Relaxed crystal structures

MgNi2Bi (Cmcm), relaxed in r2SCAN+rVV10:
{"group": "Cmcm", "cell": {"a": 3.991, "b": 14.52, "c": 4.891}, "sites": [["Mg", "4c", 0, 0.3831, 0.25], ["Ni", "4a", 0, 0, 0], ["Ni", "4c", 0, 0.553, 0.25], ["Bi", "4c", 0, 0.1669, 0.25]]}

MgNi2Bi (Fm-3m), relaxed in r2SCAN+rVV10:
{"group": "Fm-3m", "cell": {"a": 6.267}, "sites": [["Mg", "4b", 0.5, 0.5, 0.5], ["Ni", "8c", 0.25, 0.25, 0.25], ["Bi", "4a", 0, 0, 0]]}

MgNi2Bi (R3m), relaxed in r2SCAN+rVV10:
{"group": "R3m", "cell": {"a": 4.896, "c": 20.75}, "sites": [["Mg", "3a", 0, 0, 0.074], ["Mg", "3a", 0, 0, 0.9427], ["Bi", "3a", 0, 0, 0.7852], ["Bi", "3a", 0, 0, 0.5677], ["Ni", "3a", 0, 0, 0.4386], ["Ni", "9b", 0.4943, 0.5057, 0.0066]]}

MgNi2Bi (P3), relaxed in r2SCAN+rVV10:
{"group": "P3", "cell": {"a": 4.363, "c": 25.054}, "sites": [["Mg", "1c", "2/3", "1/3", 0], ["Ni", "1a", 0, 0, 0.0036], ["Bi", "1b", "1/3", "2/3", 0.0565], ["Mg", "1a", 0, 0, 0.1257], ["Ni", "1b", "1/3", "2/3", 0.1618], ["Bi", "1c", "2/3", "1/3", 0.1977], ["Mg", "1b", "1/3", "2/3", 0.269], ["Ni", "1c", "2/3", "1/3", 0.3049], ["Bi", "1a", 0, 0, 0.3403], ["Mg", "1c", "2/3", "1/3", 0.4117], ["Ni", "1a", 0, 0, 0.447], ["Bi", "1b", "1/3", "2/3", 0.4832], ["Mg", "1a", 0, 0, 0.5533], ["Ni", "1b", "1/3", "2/3", 0.5902], ["Bi", "1c", "2/3", "1/3", 0.6249], ["Mg", "1b", "1/3", "2/3", 0.6939], ["Ni", "1c", "2/3", "1/3", 0.7431], ["Bi", "1a", 0, 0, 0.756], ["Ni", "3d", 0.3482, 0.0068, 0.8416], ["Ni", "3d", 0.6733, -0.0091, 0.9194]]}

MgNi2Bi (P3), relaxed in r2SCAN+rVV10:
{"group": "P3", "cell": {"a": 4.324, "c": 38.28}, "sites": [["Ni", "1a", 0, 0, 0], ["Ni", "1c", "2/3", "1/3", -0.0026], ["Bi", "1b", "1/3", "2/3", 0.0267], ["Mg", "1a", 0, 0, 0.0741], ["Ni", "1b", "1/3", "2/3", 0.0969], ["Bi", "1c", "2/3", "1/3", 0.1206], ["Mg", "1b", "1/3", "2/3", 0.1672], ["Ni", "1c", "2/3", "1/3", 0.1908], ["Bi", "1a", 0, 0, 0.2147], ["Mg", "1c", "2/3", "1/3", 0.2609], ["Ni", "1a", 0, 0, 0.2848], ["Bi", "1b", "1/3", "2/3", 0.3087], ["Mg", "1a", 0, 0, 0.355], ["Ni", "1b", "1/3", "2/3", 0.3787], ["Bi", "1c", "2/3", "1/3", 0.4024], ["Mg", "1b", "1/3", "2/3", 0.4489], ["Ni", "1c", "2/3", "1/3", 0.4725], ["Bi", "1a", 0, 0, 0.4963], ["Mg", "1c", "2/3", "1/3", 0.5427], ["Ni", "1a", 0, 0, 0.5664], ["Bi", "1b", "1/3", "2/3", 0.5904], ["Mg", "1a", 0, 0, 0.6367], ["Ni", "1b", "1/3", "2/3", 0.6604], ["Bi", "1c", "2/3", "1/3", 0.6842], ["Mg", "1b", "1/3", "2/3", 0.7304], ["Ni", "1c", "2/3", "1/3", 0.7543], ["Bi", "1a", 0, 0, 0.7779], ["Mg", "1c", "2/3", "1/3", 0.8281], ["Ni", "1a", 0, 0, 0.8461], ["Ni", "1b", "1/3", "2/3", 0.8483], ["Ni", "3d", 0.3396, 0.0082, 0.8963], ["Ni", "3d", 0.666, -0.0044, 0.9481]]}

MgNi2Bi (P3), relaxed in r2SCAN+rVV10:
{"group": "P3", "cell": {"a": 4.328, "c": 34.207}, "sites": [["Ni", "1a", 0, 0, 0], ["Bi", "1b", "1/3", "2/3", 0.0184], ["Mg", "1a", 0, 0, 0.0748], ["Ni", "1b", "1/3", "2/3", 0.1002], ["Bi", "1c", "2/3", "1/3", 0.1255], ["Mg", "1b", "1/3", "2/3", 0.1781], ["Ni", "1c", "2/3", "1/3", 0.2037], ["Bi", "1a", 0, 0, 0.2308], ["Mg", "1c", "2/3", "1/3", 0.2824], ["Ni", "1a", 0, 0, 0.309], ["Bi", "1b", "1/3", "2/3", 0.3358], ["Mg", "1a", 0, 0, 0.3876], ["Ni", "1b", "1/3", "2/3", 0.4142], ["Bi", "1c", "2/3", "1/3", 0.4407], ["Mg", "1b", "1/3", "2/3", 0.4927], ["Ni", "1c", "2/3", "1/3", 0.5192], ["Bi", "1a", 0, 0, 0.5458], ["Mg", "1c", "2/3", "1/3", 0.5977], ["Ni", "1a", 0, 0, 0.6242], ["Bi", "1b", "1/3", "2/3", 0.6508], ["Mg", "1a", 0, 0, 0.7025], ["Ni", "1b", "1/3", "2/3", 0.7293], ["Bi", "1c", "2/3", "1/3", 0.7555], ["Mg", "1b", "1/3", "2/3", 0.8118], ["Ni", "1c", "2/3", "1/3", 0.8317], ["Ni", "1a", 0, 0, 0.8329], ["Ni", "3d", 0.3316, -0.006, 0.8874], ["Ni", "3d", 0.6665, 0.004, 0.9451]]}

MgNi2Bi (P-4), relaxed in r2SCAN+rVV10:
{"group": "P-4", "cell": {"a": 9.831, "c": 6.297}, "sites": [["Bi", "4h", 0.3906, 0.8172, 0.0132], ["Bi", "4h", 0.2976, 0.1047, 0.5133], ["Bi", "1d", 0.5, 0.5, 0.5], ["Mg", "1b", 0, 0, 0.5], ["Mg", "4h", 0.3974, 0.8018, 0.5163], ["Mg", "4h", 0.3097, 0.1128, 0.0153], ["Ni", "4h", 0.0901, 0.1902, 0.2372], ["Ni", "4h", 0.5968, 0.6923, 0.7603], ["Ni", "2g", 0, 0.5, 0.7302], ["Ni", "4h", 0.0543, 0.1083, 0.8701], ["Ni", "4h", 0.5592, 0.6116, 0.1304]]}

MgNi2Bi (Amm2), relaxed in r2SCAN+rVV10:
{"group": "Amm2", "cell": {"a": 4.179, "b": 4.606, "c": 21.471}, "sites": [["Ni", "4d", 0, 0.2446, 0], ["Ni", "2b", 0.5, 0, 0.0346], ["Ni", "2b", 0.5, 0, 0.4796], ["Bi", "2a", 0, 0, 0.116], ["Mg", "2b", 0.5, 0, 0.5981], ["Ni", "2a", 0, 0, 0.6825], ["Bi", "2b", 0.5, 0, 0.7588], ["Mg", "2a", 0, 0, 0.2512], ["Ni", "2b", 0.5, 0, 0.3261], ["Bi", "2a", 0, 0, 0.3931], ["Mg", "2b", 0.5, 0, 0.915]]}

MgNi2Bi (P-3), relaxed in r2SCAN+rVV10:
{"group": "P-3", "cell": {"a": 4.349, "c": 34.289}, "sites": [["Ni", "6g", 0.3298, 0.0018, 0.029], ["Ni", "2d", "1/3", "2/3", 0.0847], ["Ni", "2d", "2/3", "1/3", 0.0832], ["Mg", "2c", 0, 0, 0.1036], ["Bi", "2d", "1/3", "2/3", 0.1603], ["Ni", "2c", 0, 0, 0.1861], ["Mg", "2d", "2/3", "1/3", 0.2127], ["Bi", "2c", 0, 0, 0.2643], ["Ni", "2d", "2/3", "1/3", 0.2907], ["Mg", "2d", "1/3", "2/3", 0.3162], ["Bi", "2d", "2/3", "1/3", 0.3683], ["Ni", "2d", "1/3", "2/3", 0.396], ["Mg", "2c", 0, 0, 0.4187], ["Bi", "2d", "1/3", "2/3", 0.4721]]}

MgNi2Bi (P3), relaxed in r2SCAN+rVV10:
{"group": "P3", "cell": {"a": 4.323, "c": 76.542}, "sites": [["Ni", "1a", 0, 0, 0], ["Ni", "1c", "2/3", "1/3", 0.999], ["Bi", "1b", "1/3", "2/3", 0.0133], ["Mg", "1a", 0, 0, 0.037], ["Ni", "1b", "1/3", "2/3", 0.0484], ["Bi", "1c", "2/3", "1/3", 0.0603], ["Mg", "1b", "1/3", "2/3", 0.0836], ["Ni", "1c", "2/3", "1/3", 0.0954], ["Bi", "1a", 0, 0, 0.1073], ["Mg", "1c", "2/3", "1/3", 0.1304], ["Ni", "1a", 0, 0, 0.1424], ["Bi", "1b", "1/3", "2/3", 0.1543], ["Mg", "1a", 0, 0, 0.1775], ["Ni", "1b", "1/3", "2/3", 0.1893], ["Bi", "1c", "2/3", "1/3", 0.2012], ["Mg", "1b", "1/3", "2/3", 0.2244], ["Ni", "1c", "2/3", "1/3", 0.2363], ["Bi", "1a", 0, 0, 0.2482], ["Mg", "1c", "2/3", "1/3", 0.2714], ["Ni", "1a", 0, 0, 0.2832], ["Bi", "1b", "1/3", "2/3", 0.2952], ["Mg", "1a", 0, 0, 0.3183], ["Ni", "1b", "1/3", "2/3", 0.3302], ["Bi", "1c", "2/3", "1/3", 0.3421], ["Mg", "1b", "1/3", "2/3", 0.3653], ["Ni", "1c", "2/3", "1/3", 0.3772], ["Bi", "1a", 0, 0, 0.3891], ["Mg", "1c", "2/3", "1/3", 0.4123], ["Ni", "1a", 0, 0, 0.4241], ["Bi", "1b", "1/3", "2/3", 0.4361], ["Mg", "1a", 0, 0, 0.4592], ["Ni", "1b", "1/3", "2/3", 0.4711], ["Bi", "1c", "2/3", "1/3", 0.483], ["Mg", "1b", "1/3", "2/3", 0.5062], ["Ni", "1c", "2/3", "1/3", 0.518], ["Bi", "1a", 0, 0, 0.53], ["Mg", "1c", "2/3", "1/3", 0.5531], ["Ni", "1a", 0, 0, 0.565], ["Bi", "1b", "1/3", "2/3", 0.5769], ["Mg", "1a", 0, 0, 0.6001], ["Ni", "1b", "1/3", "2/3", 0.612], ["Bi", "1c", "2/3", "1/3", 0.6239], ["Mg", "1b", "1/3", "2/3", 0.6471], ["Ni", "1c", "2/3", "1/3", 0.6589], ["Bi", "1a", 0, 0, 0.6708], ["Mg", "1c", "2/3", "1/3", 0.694], ["Ni", "1a", 0, 0, 0.7059], ["Bi", "1b", "1/3", "2/3", 0.7178], ["Mg", "1a", 0, 0, 0.741], ["Ni", "1b", "1/3", "2/3", 0.7528], ["Bi", "1c", "2/3", "1/3", 0.7648], ["Mg", "1b", "1/3", "2/3", 0.7879], ["Ni", "1c", "2/3", "1/3", 0.7999], ["Bi", "1a", 0, 0, 0.8116], ["Mg", "1c", "2/3", "1/3", 0.8367], ["Ni", "1a", 0, 0, 0.8456], ["Ni", "1b", "1/3", "2/3", 0.8465], ["Ni", "3d", 0.339, 0.0058, 0.8707], ["Ni", "3d", 0.6667, -0.0008, 0.8966], ["Ni", "1a", 0, 0, 0.9224], ["Ni", "1b", "1/3", "2/3", 0.9227], ["Ni", "1c", "2/3", "1/3", 0.9222], ["Ni", "3d", 0.3337, 0.001, 0.9483], ["Ni", "3d", 0.6654, -0.002, 0.9741]]}

MgNi2Bi (P4/mmm), relaxed in r2SCAN+rVV10:
{"group": "P4/mmm", "cell": {"a": 4.221, "c": 3.496}, "sites": [["Mg", "1a", 0, 0, 0], ["Ni", "2e", 0, 0.5, 0.5], ["Bi", "1c", 0.5, 0.5, 0]]}

MgNi2Bi (P3), no spin, relaxed in r2SCAN+rVV10:
{"group": "P3", "cell": {"a": 4.32, "c": 76.441}, "sites": [["Ni", "1a", 0, 0, 0], ["Ni", "1c", "2/3", "1/3", 0.9987], ["Bi", "1b", "1/3", "2/3", 0.0125], ["Mg", "1a", 0, 0, 0.0364], ["Ni", "1b", "1/3", "2/3", 0.0479], ["Bi", "1c", "2/3", "1/3", 0.0596], ["Mg", "1b", "1/3", "2/3", 0.083], ["Ni", "1c", "2/3", "1/3", 0.0948], ["Bi", "1a", 0, 0, 0.1068], ["Mg", "1c", "2/3", "1/3", 0.1299], ["Ni", "1a", 0, 0, 0.1419], ["Bi", "1b", "1/3", "2/3", 0.1539], ["Mg", "1a", 0, 0, 0.1771], ["Ni", "1b", "1/3", "2/3", 0.189], ["Bi", "1c", "2/3", "1/3", 0.2009], ["Mg", "1b", "1/3", "2/3", 0.2241], ["Ni", "1c", "2/3", "1/3", 0.236], ["Bi", "1a", 0, 0, 0.2479], ["Mg", "1c", "2/3", "1/3", 0.2711], ["Ni", "1a", 0, 0, 0.283], ["Bi", "1b", "1/3", "2/3", 0.295], ["Mg", "1a", 0, 0, 0.3182], ["Ni", "1b", "1/3", "2/3", 0.3301], ["Bi", "1c", "2/3", "1/3", 0.342], ["Mg", "1b", "1/3", "2/3", 0.3652], ["Ni", "1c", "2/3", "1/3", 0.3771], ["Bi", "1a", 0, 0, 0.3891], ["Mg", "1c", "2/3", "1/3", 0.4123], ["Ni", "1a", 0, 0, 0.4242], ["Bi", "1b", "1/3", "2/3", 0.4361], ["Mg", "1a", 0, 0, 0.4593], ["Ni", "1b", "1/3", "2/3", 0.4712], ["Bi", "1c", "2/3", "1/3", 0.4832], ["Mg", "1b", "1/3", "2/3", 0.5064], ["Ni", "1c", "2/3", "1/3", 0.5182], ["Bi", "1a", 0, 0, 0.5302], ["Mg", "1c", "2/3", "1/3", 0.5534], ["Ni", "1a", 0, 0, 0.5653], ["Bi", "1b", "1/3", "2/3", 0.5772], ["Mg", "1a", 0, 0, 0.6005], ["Ni", "1b", "1/3", "2/3", 0.6124], ["Bi", "1c", "2/3", "1/3", 0.6243], ["Mg", "1b", "1/3", "2/3", 0.6475], ["Ni", "1c", "2/3", "1/3", 0.6594], ["Bi", "1a", 0, 0, 0.6713], ["Mg", "1c", "2/3", "1/3", 0.6945], ["Ni", "1a", 0, 0, 0.7064], ["Bi", "1b", "1/3", "2/3", 0.7184], ["Mg", "1a", 0, 0, 0.7416], ["Ni", "1b", "1/3", "2/3", 0.7535], ["Bi", "1c", "2/3", "1/3", 0.7655], ["Mg", "1b", "1/3", "2/3", 0.7886], ["Ni", "1c", "2/3", "1/3", 0.8006], ["Bi", "1a", 0, 0, 0.8124], ["Mg", "1c", "2/3", "1/3", 0.838], ["Ni", "1a", 0, 0, 0.8462], ["Ni", "1b", "1/3", "2/3", 0.8473], ["Ni", "3d", 0.3379, 0.0075, 0.8712], ["Ni", "3d", 0.6667, -0.0005, 0.897], ["Ni", "1a", 0, 0, 0.9227], ["Ni", "1b", "1/3", "2/3", 0.9227], ["Ni", "1c", "2/3", "1/3", 0.9226], ["Ni", "3d", 0.3337, 0.0002, 0.9483], ["Ni", "3d", 0.666, -0.0026, 0.974]]}
